Relaxed structures from a DFT study of interstitial H near the interface of pseudomorphic Al0.25Ga0.75N on GaN(0001)

They can include metastable forms and reference structures, such as a clean host or a free molecule. Learned potentials proposed many of the starting structures, and made any amorphous part.

A periodic cell (Al20Ga140HN160, charge -1), relaxed in r2SCAN:
321
Lattice="12.7344 0 0 0 11.0283 0 0 0 25.7721" pbc="T T T"
N 0 1.842 0.716
N 3.182 1.838 0.681
N 6.37 1.839 0.726
N 9.552 1.84 0.67
N 1.58 4.601 0.732
N 4.777 4.598 0.726
N 7.969 4.601 0.734
N 11.144 4.596 0.716
N 3.182 7.353 0.716
N 6.369 7.351 0.67
N 9.553 7.358 0.716
N 12.733 7.356 0.67
N 1.594 10.109 0.716
N 4.774 10.097 0.732
N 7.962 10.109 0.715
N 11.141 10.111 0.714
Ga 1.597 0.923 1.336
Ga 4.771 0.918 1.331
Ga 7.964 0.923 1.335
Ga 11.138 0.924 1.333
Ga 3.18 3.674 1.331
Ga 6.371 3.679 1.343
Ga 9.554 3.671 1.34
Ga 1.585 6.44 1.339
Ga 4.78 6.437 1.335
Ga 7.957 6.44 1.339
Ga 11.148 6.438 1.334
Ga 0 9.187 1.333
Ga 3.182 9.187 1.349
Ga 6.37 9.181 1.337
Ga 9.551 9.193 1.345
Ga 12.732 3.678 1.351
N 1.592 0.92 3.297
N 4.773 0.92 3.296
N 7.963 0.92 3.297
N 11.141 0.921 3.294
N 3.182 3.676 3.296
N 6.368 3.678 3.304
N 9.553 3.674 3.3
N 12.732 3.676 3.307
N 1.589 6.438 3.299
N 4.777 6.437 3.297
N 7.958 6.438 3.3
N 11.144 6.435 3.295
N -0.001 9.19 3.294
N 3.181 9.19 3.306
N 6.37 9.188 3.299
N 9.552 9.192 3.302
Ga -0.001 1.837 3.929
Ga 3.184 1.839 3.928
Ga 6.367 1.838 3.925
Ga 9.551 1.838 3.932
Ga 1.592 4.597 3.926
Ga 4.774 4.596 3.925
Ga 7.96 4.597 3.926
Ga 11.142 4.597 3.93
Ga -0.001 7.354 3.932
Ga 3.184 7.352 3.93
Ga 6.367 7.353 3.934
Ga 9.552 7.353 3.928
Ga 1.59 10.111 3.928
Ga 4.776 10.11 3.925
Ga 7.959 10.111 3.928
Ga 11.143 10.111 3.927
N -0.001 1.838 5.887
N 3.183 1.839 5.887
N 6.367 1.838 5.885
N 9.551 1.839 5.889
N 1.591 4.596 5.886
N 4.775 4.596 5.885
N 7.96 4.596 5.886
N 11.142 4.597 5.888
N -0.001 7.354 5.888
N 3.183 7.353 5.888
N 6.367 7.353 5.89
N 9.551 7.353 5.887
N 1.591 10.11 5.887
N 4.776 10.11 5.885
N 7.959 10.11 5.887
N 11.143 10.111 5.885
Ga 1.591 0.92 6.519
Ga 4.776 0.92 6.518
Ga 7.958 0.92 6.519
Ga 11.143 0.919 6.521
Ga 0 3.677 6.52
Ga 3.183 3.678 6.518
Ga 6.367 3.677 6.518
Ga 9.55 3.678 6.52
Ga 1.591 6.434 6.52
Ga 4.775 6.433 6.52
Ga 7.96 6.434 6.52
Ga 11.142 6.435 6.521
Ga -0.001 9.192 6.52
Ga 3.183 9.191 6.519
Ga 6.367 9.192 6.52
Ga 9.551 9.191 6.52
N 1.591 0.92 8.475
N 4.775 0.92 8.473
N 7.958 0.92 8.475
N 11.142 0.919 8.476
N -0.001 3.677 8.477
N 3.183 3.678 8.474
N 6.367 3.677 8.476
N 9.55 3.677 8.475
N 1.591 6.434 8.475
N 4.774 6.434 8.475
N 7.959 6.434 8.475
N 11.142 6.434 8.476
N -0.001 9.191 8.475
N 3.183 9.191 8.477
N 6.367 9.191 8.475
N 9.551 9.191 8.477
Ga -0.001 1.838 9.112
Ga 3.183 1.839 9.108
Ga 6.367 1.838 9.111
Ga 9.55 1.839 9.11
Ga 1.592 4.597 9.111
Ga 4.774 4.597 9.111
Ga 7.96 4.597 9.111
Ga 11.141 4.597 9.112
Ga -0.001 7.353 9.111
Ga 3.183 7.352 9.111
Ga 6.367 7.353 9.109
Ga 9.551 7.352 9.113
Ga 1.59 10.111 9.112
Ga 4.776 10.111 9.11
Ga 7.958 10.111 9.112
Ga 11.143 10.111 9.113
N -0.001 1.837 11.066
N 3.183 1.839 11.06
N 6.367 1.836 11.065
N 9.551 1.839 11.061
N 1.593 4.598 11.066
N 4.773 4.598 11.065
N 7.961 4.598 11.065
N 11.14 4.598 11.066
N -0.001 7.353 11.062
N 3.183 7.35 11.065
N 6.367 7.353 11.06
N 9.551 7.35 11.067
N 1.588 10.111 11.066
N 4.777 10.112 11.064
N 7.957 10.111 11.066
N 11.145 10.111 11.067
Ga 1.592 0.921 11.706
Ga 4.773 0.921 11.705
Ga 7.961 0.921 11.707
Ga 11.141 0.92 11.707
Ga -0.001 3.678 11.696
Ga 3.183 3.676 11.706
Ga 6.367 3.677 11.694
Ga 9.551 3.676 11.707
Ga 1.589 6.435 11.707
Ga 4.777 6.436 11.707
Ga 7.957 6.435 11.707
Ga 11.144 6.435 11.71
Ga -0.001 9.189 11.709
Ga 3.183 9.191 11.694
Ga 6.367 9.19 11.705
Ga 9.551 9.19 11.697
N 6.367 3.678 13.637
N 12.732 3.678 13.639
N 3.183 9.192 13.636
N 9.552 9.189 13.641
N 1.621 0.938 13.662
N 4.744 0.938 13.659
N 7.992 0.937 13.662
N 11.111 0.937 13.663
N 3.182 3.642 13.66
N 9.551 3.642 13.662
N 1.559 6.452 13.663
N 4.806 6.455 13.662
N 7.929 6.452 13.662
N 11.173 6.451 13.667
N 6.367 9.156 13.659
N 12.733 9.154 13.664
Al 3.183 1.839 14.267
Ga 6.368 1.839 14.281
Al 9.552 1.84 14.27
Ga 12.733 1.841 14.284
Ga 1.59 4.597 14.285
Ga 4.775 4.598 14.281
Ga 7.959 4.597 14.284
Ga 11.142 4.595 14.29
Al 0 7.352 14.276
Ga 3.181 7.356 14.284
Al 6.369 7.355 14.271
Ga 9.55 7.352 14.289
Ga 1.592 10.108 14.283
Ga 4.775 10.109 14.282
Ga 7.96 10.108 14.283
Ga 11.142 10.109 14.287
N 3.182 1.839 16.153
N 9.556 1.843 16.157
N 6.37 1.874 16.228
N 12.731 1.878 16.233
N 1.558 4.58 16.234
N 4.806 4.583 16.229
N 7.929 4.579 16.233
N 11.173 4.577 16.242
N 0 7.351 16.166
N 3.179 7.394 16.233
N 6.373 7.357 16.158
N 9.551 7.386 16.241
N 1.622 10.089 16.233
N 4.744 10.091 16.23
N 7.992 10.088 16.232
N 11.112 10.091 16.239
Ga 1.594 0.922 16.836
Ga 4.769 0.923 16.84
Ga 7.973 0.92 16.835
Ga 11.137 0.924 16.849
Al 0.001 3.678 16.849
Ga 3.182 3.671 16.841
Al 6.367 3.678 16.834
Ga 4.782 6.448 16.837
Al 3.185 9.195 16.846
Al 9.551 9.188 16.845
Ga 9.547 3.671 16.856
Ga 1.587 6.436 16.855
Ga 7.95 6.435 16.856
Ga 11.149 6.436 16.855
Ga 0.001 9.181 16.851
Ga 6.366 9.187 16.851
N 0.003 3.678 18.737
N 6.364 3.677 18.712
N 3.186 9.202 18.732
N 9.553 9.183 18.733
N 1.612 0.933 18.777
N 4.743 0.943 18.781
N 8.012 0.93 18.774
N 11.112 0.935 18.8
N 3.184 3.64 18.782
N 9.544 3.64 18.808
N 1.563 6.45 18.806
N 7.921 6.448 18.808
N 11.176 6.449 18.806
N 4.809 6.479 18.776
N 0 9.147 18.803
N 6.366 9.164 18.802
Ga 0.002 1.845 19.412
Al 3.173 1.834 19.384
Ga 6.383 1.838 19.381
Al 9.554 1.837 19.408
Ga 1.6 4.585 19.436
Ga 4.781 4.615 19.382
Ga 7.93 4.581 19.441
Ga 11.147 4.587 19.42
Al 0.003 7.346 19.415
Ga 3.186 7.37 19.413
Al 6.366 7.364 19.411
Ga 9.547 7.351 19.418
Ga 1.597 10.109 19.412
Ga 4.769 10.127 19.434
Ga 7.969 10.107 19.41
Ga 11.137 10.102 19.413
N 3.12 1.804 21.238
N 6.449 1.826 21.293
N 9.569 1.836 21.294
N 4.803 4.678 21.295
N 0.001 7.342 21.301
N 6.375 7.381 21.297
N 12.725 1.875 21.367
N 7.876 4.549 21.392
N 1.583 4.562 21.384
N 11.17 4.568 21.374
N 3.175 7.419 21.366
N 9.547 7.374 21.373
N 1.613 10.086 21.367
N 4.742 10.129 21.384
N 8.008 10.078 21.364
N 11.111 10.082 21.369
Ga 1.588 0.92 21.961
Ga 7.989 0.911 21.957
Ga 11.139 0.922 21.972
Ga 4.776 1.046 22.002
Ga 3.289 3.619 22.002
Al 6.229 3.599 22.017
Al 0.013 3.677 21.974
Ga 9.522 3.668 21.972
Ga 1.598 6.422 21.971
Ga 7.932 6.414 21.972
Ga 11.149 6.427 21.974
Ga 4.781 6.472 21.956
Ga 0.002 9.173 21.972
Al 3.19 9.217 21.974
Ga 6.36 9.21 21.971
Al 9.552 9.176 21.973
H 4.798 2.773 22.614
N 1.629 0.942 23.929
N 7.995 0.941 23.926
N 11.109 0.94 23.932
N 9.558 3.636 23.934
N 6.408 3.701 23.928
N 12.729 3.678 23.871
N 1.551 6.461 23.933
N 4.811 6.454 23.926
N 7.931 6.459 23.935
N 11.178 6.455 23.934
N 6.373 9.145 23.934
N -0.001 9.153 23.932
N 3.181 9.185 23.872
N 9.553 9.193 23.868
N 4.741 0.897 23.985
N 3.146 3.659 23.984
Ga 0.004 1.845 24.528
Al 3.191 1.843 24.546
Ga 6.359 1.848 24.534
Al 9.549 1.84 24.537
Ga 1.573 4.604 24.542
Ga 4.779 4.586 24.534
Ga 7.974 4.604 24.545
Ga 11.146 4.591 24.528
Al 6.369 7.348 24.536
Al 0 7.357 24.538
Ga 3.183 7.352 24.526
Ga 9.551 7.36 24.528
Ga 1.599 10.111 24.528
Ga 4.774 10.09 24.542
Ga 7.96 10.111 24.526
Ga 11.14 10.11 24.528

A periodic cell (Al20Ga140HN160, net moment 1 μB), relaxed in r2SCAN:
321
Lattice="12.7344 0 0 0 11.0283 0 0 0 25.7721" pbc="T T T"
N 3.179 1.841 0.682
N 6.365 1.84 0.729
N 9.552 1.841 0.682
N 12.733 1.84 0.715
N 1.588 4.595 0.715
N 4.772 4.596 0.727
N 7.959 4.596 0.727
N 11.143 4.595 0.715
N 3.181 7.355 0.715
N 6.365 7.352 0.672
N 9.55 7.355 0.715
N 12.733 7.353 0.668
N 1.592 10.109 0.715
N 4.772 10.105 0.728
N 7.959 10.105 0.728
N 11.139 10.109 0.715
Ga 1.593 0.922 1.349
Ga 11.138 0.921 1.349
Ga 1.584 6.437 1.343
Ga 4.778 6.439 1.35
Ga 7.953 6.439 1.35
Ga 11.147 6.437 1.343
Ga 12.732 9.184 1.343
Ga 4.766 0.922 1.352
Ga 7.965 0.922 1.352
Ga 3.178 3.672 1.353
Ga 6.365 3.679 1.363
Ga 9.552 3.672 1.353
Ga 12.733 3.676 1.356
Ga 3.179 9.189 1.361
Ga 6.365 9.181 1.354
Ga 9.552 9.189 1.361
N 1.591 0.92 3.3
N 4.771 0.92 3.302
N 7.96 0.92 3.302
N 11.14 0.92 3.3
N 3.181 3.675 3.302
N 6.365 3.677 3.31
N 9.55 3.675 3.302
N 12.733 3.676 3.304
N 1.588 6.434 3.296
N 4.776 6.436 3.3
N 7.955 6.436 3.3
N 11.143 6.434 3.296
N 3.181 9.19 3.307
N 6.365 9.188 3.303
N 9.55 9.19 3.307
N 12.733 9.188 3.295
Ga 3.181 1.838 3.942
Ga 6.365 1.837 3.94
Ga 9.55 1.838 3.942
Ga 12.733 1.838 3.938
Ga 1.59 4.596 3.937
Ga 4.772 4.596 3.939
Ga 7.959 4.596 3.939
Ga 11.141 4.596 3.937
Ga 3.181 7.351 3.938
Ga 6.365 7.352 3.944
Ga 9.55 7.351 3.938
Ga 12.733 7.353 3.937
Ga 1.588 10.11 3.937
Ga 4.774 10.11 3.939
Ga 7.957 10.11 3.939
Ga 11.143 10.11 3.937
N 3.182 1.838 5.894
N 6.365 1.838 5.893
N 9.549 1.838 5.894
N 12.733 1.838 5.89
N 1.59 4.596 5.89
N 4.773 4.595 5.892
N 7.957 4.595 5.892
N 11.14 4.596 5.89
N 3.182 7.352 5.89
N 6.365 7.352 5.895
N 9.549 7.352 5.89
N 12.733 7.352 5.889
N 1.59 10.11 5.89
N 4.774 10.11 5.892
N 7.957 10.11 5.892
N 11.141 10.11 5.89
Ga 1.589 0.919 6.526
Ga 4.774 0.919 6.528
Ga 7.957 0.919 6.528
Ga 11.141 0.919 6.526
Ga 3.182 3.677 6.527
Ga 6.365 3.676 6.528
Ga 9.549 3.677 6.527
Ga 12.733 3.676 6.525
Ga 1.59 6.433 6.524
Ga 4.772 6.433 6.526
Ga 7.958 6.433 6.526
Ga 11.141 6.433 6.524
Ga 3.182 9.19 6.526
Ga 6.365 9.191 6.527
Ga 9.549 9.19 6.526
Ga 12.732 9.19 6.524
N 1.59 0.919 8.48
N 4.775 0.919 8.483
N 7.956 0.919 8.483
N 11.141 0.919 8.48
N 3.182 3.676 8.482
N 6.365 3.675 8.485
N 9.549 3.676 8.482
N 12.733 3.676 8.48
N 1.59 6.433 8.478
N 4.773 6.432 8.48
N 7.958 6.432 8.48
N 11.141 6.433 8.478
N 3.182 9.191 8.482
N 6.365 9.192 8.482
N 9.549 9.191 8.482
N 12.733 9.19 8.477
Ga 3.182 1.837 9.113
Ga 6.365 1.837 9.117
Ga 9.549 1.837 9.113
Ga 12.733 1.838 9.111
Ga 1.59 4.597 9.111
Ga 4.773 4.595 9.115
Ga 7.958 4.595 9.115
Ga 11.141 4.597 9.111
Ga 3.181 7.35 9.111
Ga 6.365 7.352 9.108
Ga 9.55 7.35 9.111
Ga 12.733 7.352 9.111
Ga 1.588 10.109 9.111
Ga 4.774 10.111 9.115
Ga 7.957 10.111 9.115
Ga 11.143 10.109 9.111
N 3.183 1.837 11.07
N 6.365 1.835 11.08
N 9.548 1.837 11.07
N 12.733 1.837 11.068
N 1.59 4.598 11.068
N 4.773 4.596 11.076
N 7.957 4.596 11.076
N 11.14 4.598 11.068
N 3.18 7.349 11.068
N 9.551 7.349 11.068
N 6.365 7.352 11.061
N 12.733 7.352 11.065
N 1.585 10.11 11.068
N 4.774 10.112 11.075
N 7.956 10.112 11.075
N 11.145 10.11 11.068
Ga 1.588 0.918 11.699
Ga 4.772 0.92 11.708
Ga 7.959 0.92 11.708
Ga 11.143 0.918 11.699
Ga 3.178 3.676 11.697
Ga 6.365 3.676 11.699
Ga 9.553 3.676 11.697
Ga 12.732 3.676 11.692
Ga 1.587 6.434 11.704
Ga 4.774 6.438 11.699
Ga 7.957 6.438 11.699
Ga 11.144 6.434 11.704
Ga 3.177 9.188 11.688
Ga 6.365 9.185 11.696
Ga 9.554 9.188 11.688
Ga 12.732 9.187 11.704
N 12.733 3.675 13.643
N 3.175 9.187 13.637
N 9.556 9.187 13.637
N 1.617 0.934 13.661
N 4.745 0.938 13.688
N 7.987 0.938 13.688
N 11.115 0.934 13.661
N 3.176 3.643 13.659
N 9.555 3.643 13.659
N 6.365 3.674 13.665
N 1.557 6.451 13.667
N 4.803 6.457 13.662
N 7.928 6.457 13.662
N 11.174 6.451 13.667
N 6.365 9.148 13.659
N 12.733 9.153 13.668
Al 3.166 1.845 14.248
Al 9.565 1.845 14.248
Ga 6.366 1.839 14.284
Ga 12.733 1.839 14.276
Ga 1.585 4.597 14.279
Ga 4.759 4.605 14.26
Ga 7.972 4.605 14.26
Ga 11.146 4.597 14.279
Al 6.365 7.349 14.263
Ga 3.177 7.352 14.277
Ga 9.554 7.352 14.277
Al 12.733 7.353 14.268
Ga 1.588 10.109 14.278
Ga 4.77 10.091 14.257
Ga 7.961 10.091 14.257
Ga 11.143 10.109 14.278
N 3.153 1.85 16.142
N 9.578 1.85 16.142
N 12.733 1.877 16.238
N 1.556 4.578 16.24
N 4.784 4.596 16.217
N 7.947 4.596 16.217
N 11.175 4.578 16.24
N 6.365 7.35 16.162
N 3.174 7.386 16.238
N 9.556 7.386 16.238
N 12.733 7.353 16.165
N 1.62 10.093 16.24
N 4.736 10.062 16.218
N 7.995 10.062 16.218
N 11.111 10.093 16.24
N 6.365 1.875 16.332
Ga 1.581 0.921 16.844
Ga 4.682 0.874 16.754
Ga 8.049 0.874 16.754
Ga 11.15 0.921 16.844
Ga 3.174 3.676 16.838
Ga 9.556 3.676 16.838
Al 12.732 3.677 16.84
Al 6.365 3.764 16.762
Ga 1.579 6.435 16.844
Ga 4.771 6.449 16.842
Ga 7.959 6.449 16.842
Ga 11.152 6.435 16.844
Al 3.169 9.179 16.838
Ga 6.365 9.175 16.837
Al 9.562 9.179 16.838
Ga 12.732 9.181 16.844
N 4.71 0.92 18.747
N 8.021 0.92 18.747
Ga 6.366 1.84 18.683
N 6.365 3.73 18.673
N 12.733 3.676 18.733
N 3.183 9.191 18.732
N 9.548 9.192 18.732
N 1.625 0.94 18.803
N 11.106 0.94 18.803
N 3.186 3.637 18.799
N 9.545 3.637 18.799
N 1.557 6.452 18.803
N 4.806 6.453 18.802
N 7.925 6.453 18.802
N 11.174 6.452 18.803
N 6.365 9.155 18.798
N 12.733 9.152 18.803
Al 3.178 1.843 19.407
Al 9.553 1.843 19.407
Ga 12.733 1.847 19.41
Ga 1.582 4.593 19.409
Ga 4.77 4.597 19.411
Ga 7.961 4.596 19.412
Ga 11.149 4.593 19.409
Ga 3.179 7.359 19.409
Al 6.365 7.351 19.408
Ga 9.553 7.359 19.409
Al 12.733 7.352 19.409
Ga 1.594 10.106 19.41
Ga 4.769 10.097 19.41
Ga 7.962 10.097 19.41
Ga 11.137 10.106 19.41
H 6.365 1.82 20.599
N 3.189 1.835 21.296
N 9.542 1.835 21.296
N 6.365 7.356 21.296
N 12.733 7.351 21.296
N 12.733 1.878 21.366
N 1.56 4.573 21.366
N 4.812 4.575 21.367
N 7.919 4.575 21.367
N 11.171 4.573 21.366
N 3.181 7.39 21.366
N 9.55 7.39 21.366
N 1.623 10.091 21.367
N 4.739 10.093 21.367
N 7.991 10.094 21.366
N 11.107 10.091 21.367
N 6.365 1.871 21.608
Ga 1.591 0.922 21.977
Ga 4.712 0.891 22.039
Ga 8.019 0.891 22.039
Ga 11.14 0.922 21.977
Ga 3.182 3.669 21.982
Al 6.365 3.733 22.036
Ga 9.549 3.668 21.982
Al 12.732 3.677 21.976
Ga 1.582 6.435 21.976
Ga 4.778 6.444 21.978
Ga 7.953 6.444 21.978
Ga 11.149 6.436 21.976
Al 3.176 9.185 21.977
Ga 6.365 9.183 21.983
Al 9.554 9.185 21.977
Ga 12.732 9.181 21.976
N 1.625 0.941 23.93
N 11.105 0.941 23.93
N 3.184 3.635 23.934
N 9.547 3.635 23.934
N 6.365 3.688 23.905
N 12.733 3.676 23.866
N 1.555 6.453 23.929
N 4.808 6.454 23.931
N 7.923 6.454 23.931
N 11.176 6.453 23.929
N 3.183 9.191 23.866
N 6.365 9.151 23.935
N 9.548 9.191 23.866
N 12.733 9.15 23.929
N 4.729 0.933 23.97
N 8.002 0.934 23.969
Ga 12.733 1.844 24.539
Ga 1.584 4.594 24.539
Ga 11.146 4.594 24.539
Ga 3.179 7.357 24.539
Al 6.365 7.351 24.549
Ga 9.552 7.357 24.539
Al 12.733 7.353 24.545
Ga 1.593 10.107 24.538
Ga 11.138 10.107 24.538
Al 3.173 1.841 24.565
Ga 6.365 1.843 24.56
Al 9.558 1.841 24.565
Ga 4.77 4.6 24.557
Ga 7.961 4.6 24.557
Ga 4.767 10.097 24.558
Ga 7.964 10.097 24.558

A periodic cell (Al20Ga140HN160, net moment 1 μB), relaxed in r2SCAN:
321
Lattice="12.7344 0 0 0 11.0283 0 0 0 25.7721" pbc="T T T"
N 3.179 1.841 0.667
N 6.363 1.842 0.712
N 9.548 1.84 0.667
N 12.732 1.843 0.713
N 1.587 4.596 0.711
N 4.773 4.597 0.712
N 7.954 4.597 0.712
N 11.142 4.597 0.713
N 3.18 7.356 0.711
N 6.363 7.355 0.667
N 9.548 7.357 0.713
N 12.731 7.354 0.666
N 1.59 10.111 0.711
N 4.77 10.11 0.713
N 7.957 10.11 0.713
N 11.138 10.11 0.713
Ga 1.593 0.924 1.338
Ga 4.766 0.924 1.337
Ga 7.96 0.924 1.337
Ga 11.134 0.924 1.337
Ga 3.18 3.673 1.337
Ga 6.364 3.679 1.348
Ga 9.547 3.673 1.337
Ga 12.731 3.679 1.349
Ga 1.583 6.438 1.336
Ga 4.777 6.439 1.337
Ga 7.95 6.439 1.337
Ga 11.145 6.439 1.337
Ga 3.18 9.192 1.349
Ga 6.363 9.187 1.338
Ga 9.547 9.193 1.35
Ga 12.731 9.186 1.337
N 1.59 0.922 3.293
N 4.77 0.922 3.292
N 7.957 0.922 3.292
N 11.137 0.922 3.292
N 3.18 3.676 3.292
N 6.364 3.679 3.299
N 9.547 3.676 3.292
N 12.731 3.679 3.3
N 1.586 6.437 3.292
N 4.773 6.437 3.292
N 7.954 6.437 3.292
N 11.141 6.437 3.293
N 3.18 9.192 3.3
N 6.364 9.191 3.293
N 9.547 9.193 3.3
N 12.731 9.19 3.292
Ga 3.18 1.84 3.933
Ga 6.364 1.84 3.929
Ga 9.547 1.84 3.933
Ga 12.731 1.839 3.93
Ga 1.589 4.598 3.93
Ga 4.771 4.598 3.93
Ga 7.956 4.598 3.929
Ga 11.138 4.598 3.93
Ga 3.18 7.354 3.93
Ga 6.364 7.354 3.933
Ga 9.547 7.354 3.93
Ga 12.731 7.354 3.933
Ga 1.587 10.112 3.93
Ga 4.772 10.112 3.93
Ga 7.955 10.112 3.93
Ga 11.14 10.112 3.93
N 3.18 1.84 5.886
N 6.364 1.84 5.884
N 9.547 1.84 5.886
N 12.731 1.84 5.885
N 1.589 4.598 5.885
N 4.772 4.598 5.885
N 7.956 4.598 5.884
N 11.139 4.598 5.885
N 3.18 7.354 5.885
N 6.364 7.354 5.886
N 9.547 7.354 5.885
N 12.731 7.355 5.886
N 1.588 10.112 5.885
N 4.772 10.112 5.885
N 7.955 10.112 5.885
N 11.14 10.112 5.885
Ga 1.588 0.921 6.521
Ga 4.772 0.921 6.521
Ga 7.955 0.921 6.521
Ga 11.139 0.921 6.521
Ga 3.18 3.679 6.521
Ga 6.364 3.678 6.521
Ga 9.547 3.679 6.521
Ga 12.731 3.679 6.521
Ga 1.589 6.435 6.522
Ga 4.771 6.435 6.521
Ga 7.956 6.435 6.521
Ga 11.139 6.435 6.521
Ga 3.18 9.193 6.521
Ga 6.364 9.193 6.521
Ga 9.547 9.193 6.521
Ga 12.731 9.193 6.522
N 1.588 0.921 8.475
N 4.772 0.921 8.475
N 7.955 0.921 8.475
N 11.139 0.921 8.475
N 3.18 3.679 8.475
N 6.363 3.679 8.477
N 9.547 3.679 8.475
N 12.731 3.678 8.477
N 1.588 6.436 8.476
N 4.771 6.436 8.475
N 7.955 6.435 8.475
N 11.139 6.436 8.475
N 3.18 9.193 8.478
N 6.363 9.193 8.475
N 9.547 9.193 8.477
N 12.731 9.193 8.476
Ga 3.18 1.84 9.111
Ga 6.364 1.839 9.113
Ga 9.547 1.84 9.11
Ga 12.731 1.839 9.113
Ga 1.589 4.598 9.113
Ga 4.771 4.598 9.113
Ga 7.957 4.598 9.112
Ga 11.138 4.598 9.113
Ga 3.18 7.354 9.113
Ga 6.364 7.354 9.11
Ga 9.547 7.353 9.112
Ga 12.731 7.355 9.111
Ga 1.587 10.112 9.114
Ga 4.773 10.112 9.113
Ga 7.954 10.112 9.113
Ga 11.14 10.112 9.113
N 3.18 1.84 11.063
N 6.363 1.838 11.068
N 9.548 1.84 11.063
N 12.731 1.838 11.068
N 1.591 4.599 11.068
N 4.769 4.599 11.068
N 7.958 4.599 11.068
N 11.137 4.599 11.068
N 3.18 7.352 11.068
N 6.364 7.354 11.062
N 9.547 7.352 11.067
N 12.731 7.355 11.063
N 1.586 10.113 11.069
N 4.774 10.113 11.068
N 7.953 10.112 11.068
N 11.142 10.113 11.068
Ga 1.59 0.922 11.708
Ga 4.769 0.922 11.707
Ga 7.957 0.922 11.706
Ga 11.138 0.922 11.706
Ga 3.179 3.676 11.706
Ga 6.363 3.679 11.694
Ga 9.547 3.677 11.706
Ga 12.731 3.678 11.695
Ga 1.587 6.437 11.707
Ga 4.773 6.437 11.706
Ga 7.954 6.437 11.706
Ga 11.141 6.437 11.706
Ga 3.18 9.193 11.697
Ga 6.363 9.19 11.706
Ga 9.548 9.192 11.695
Ga 12.731 9.191 11.708
N 6.362 3.679 13.641
N 12.732 3.678 13.642
N 3.179 9.193 13.644
N 9.548 9.192 13.642
N 1.619 0.94 13.667
N 4.739 0.939 13.666
N 7.986 0.938 13.665
N 11.109 0.939 13.665
N 3.179 3.642 13.665
N 9.548 3.643 13.665
N 1.557 6.454 13.667
N 4.802 6.455 13.665
N 7.924 6.454 13.665
N 11.171 6.455 13.665
N 6.362 9.156 13.665
N 12.731 9.158 13.667
Al 3.18 1.84 14.271
Ga 6.363 1.84 14.279
Al 9.548 1.84 14.267
Ga 12.73 1.841 14.284
Ga 1.588 4.597 14.283
Ga 4.77 4.598 14.279
Ga 7.955 4.598 14.279
Ga 11.142 4.599 14.279
Ga 3.18 7.356 14.284
Al 6.363 7.354 14.27
Ga 9.547 7.354 14.283
Al 12.731 7.356 14.271
Ga 1.588 10.112 14.284
Ga 4.771 10.111 14.284
Ga 7.955 10.108 14.279
Ga 11.139 10.112 14.284
N 3.18 1.841 16.165
N 9.547 1.84 16.159
N 6.363 1.876 16.234
N 12.73 1.876 16.241
N 1.558 4.58 16.239
N 4.799 4.582 16.233
N 7.924 4.58 16.234
N 11.176 4.583 16.232
N 3.18 7.392 16.24
N 6.364 7.353 16.164
N 9.548 7.388 16.239
N 12.732 7.357 16.165
N 1.619 10.095 16.241
N 4.741 10.094 16.24
N 7.986 10.087 16.233
N 11.107 10.095 16.241
Ga 1.594 0.926 16.846
Ga 4.767 0.925 16.845
Ga 7.961 0.919 16.829
Ga 11.13 0.927 16.848
Ga 3.18 3.672 16.844
Al 6.36 3.68 16.828
Ga 9.552 3.674 16.829
Al 12.732 3.679 16.84
Ga 1.582 6.44 16.845
Ga 4.777 6.439 16.844
Ga 7.949 6.437 16.845
Ga 11.147 6.44 16.843
Al 3.18 9.194 16.841
Ga 6.363 9.184 16.844
Al 9.547 9.191 16.84
Ga 12.73 9.187 16.846
N 0.001 3.679 18.732
N 6.344 3.689 18.713
N 3.179 9.195 18.733
N 9.549 9.187 18.732
N 1.62 0.942 18.803
N 4.74 0.941 18.803
N 7.988 0.91 18.777
N 11.098 0.945 18.805
N 3.177 3.64 18.801
N 9.573 3.655 18.777
N 1.555 6.456 18.802
N 4.802 6.456 18.802
N 7.922 6.451 18.803
N 11.176 6.459 18.801
N 6.361 9.149 18.801
N 12.73 9.158 18.803
Al 3.18 1.841 19.406
Ga 6.371 1.85 19.402
Ga 12.727 1.848 19.407
Al 9.529 1.851 19.406
Ga 1.584 4.595 19.407
Ga 4.772 4.597 19.405
Ga 7.951 4.585 19.402
Ga 11.155 4.6 19.404
Ga 3.179 7.363 19.407
Al 6.363 7.351 19.406
Ga 9.549 7.357 19.407
Al 12.732 7.358 19.406
Ga 1.593 10.11 19.407
Ga 4.767 10.109 19.407
Ga 7.961 10.096 19.404
Ga 11.131 10.112 19.407
H 7.985 2.742 20.236
N 3.177 1.84 21.296
N 9.563 1.831 21.316
N 6.362 7.358 21.296
N 12.732 7.354 21.295
N 0 1.879 21.366
N 6.347 1.868 21.384
N 1.556 4.578 21.366
N 4.805 4.578 21.365
N 7.924 4.598 21.384
N 11.174 4.579 21.364
N 3.18 7.391 21.366
N 9.55 7.396 21.366
N 1.621 10.092 21.366
N 4.736 10.089 21.366
N 7.989 10.091 21.365
N 11.109 10.09 21.366
Ga 1.595 0.925 21.971
Ga 4.752 0.917 21.977
Ga 7.961 0.918 21.981
Ga 11.149 0.916 21.979
Ga 3.18 3.67 21.97
Al 6.36 3.68 21.979
Ga 9.554 3.676 21.981
Al 12.732 3.678 21.971
Ga 1.582 6.438 21.97
Ga 4.778 6.439 21.97
Ga 11.146 6.44 21.97
Ga 7.949 6.455 21.977
Al 3.178 9.19 21.971
Ga 6.361 9.187 21.971
Al 9.549 9.194 21.971
Ga 12.733 9.182 21.97
N 1.623 0.941 23.928
N 4.733 0.939 23.933
N 7.99 0.94 23.934
N 11.108 0.94 23.933
N 3.18 3.638 23.928
N 9.549 3.639 23.934
N 6.363 3.679 23.869
N 12.731 3.678 23.864
N 1.554 6.455 23.927
N 4.807 6.456 23.928
N 7.921 6.46 23.933
N 11.174 6.456 23.928
N 3.179 9.192 23.864
N 6.363 9.153 23.928
N 9.548 9.194 23.865
N 12.731 9.152 23.927
Al 3.179 1.841 24.542
Ga 6.362 1.844 24.532
Al 9.549 1.84 24.541
Ga 12.733 1.845 24.534
Ga 1.585 4.595 24.53
Ga 4.775 4.596 24.532
Ga 7.952 4.598 24.532
Ga 11.145 4.596 24.533
Ga 3.18 7.358 24.53
Al 6.362 7.356 24.542
Ga 9.549 7.361 24.533
Al 12.732 7.354 24.539
Ga 1.592 10.109 24.531
Ga 4.767 10.107 24.533
Ga 7.959 10.107 24.534
Ga 11.136 10.107 24.534
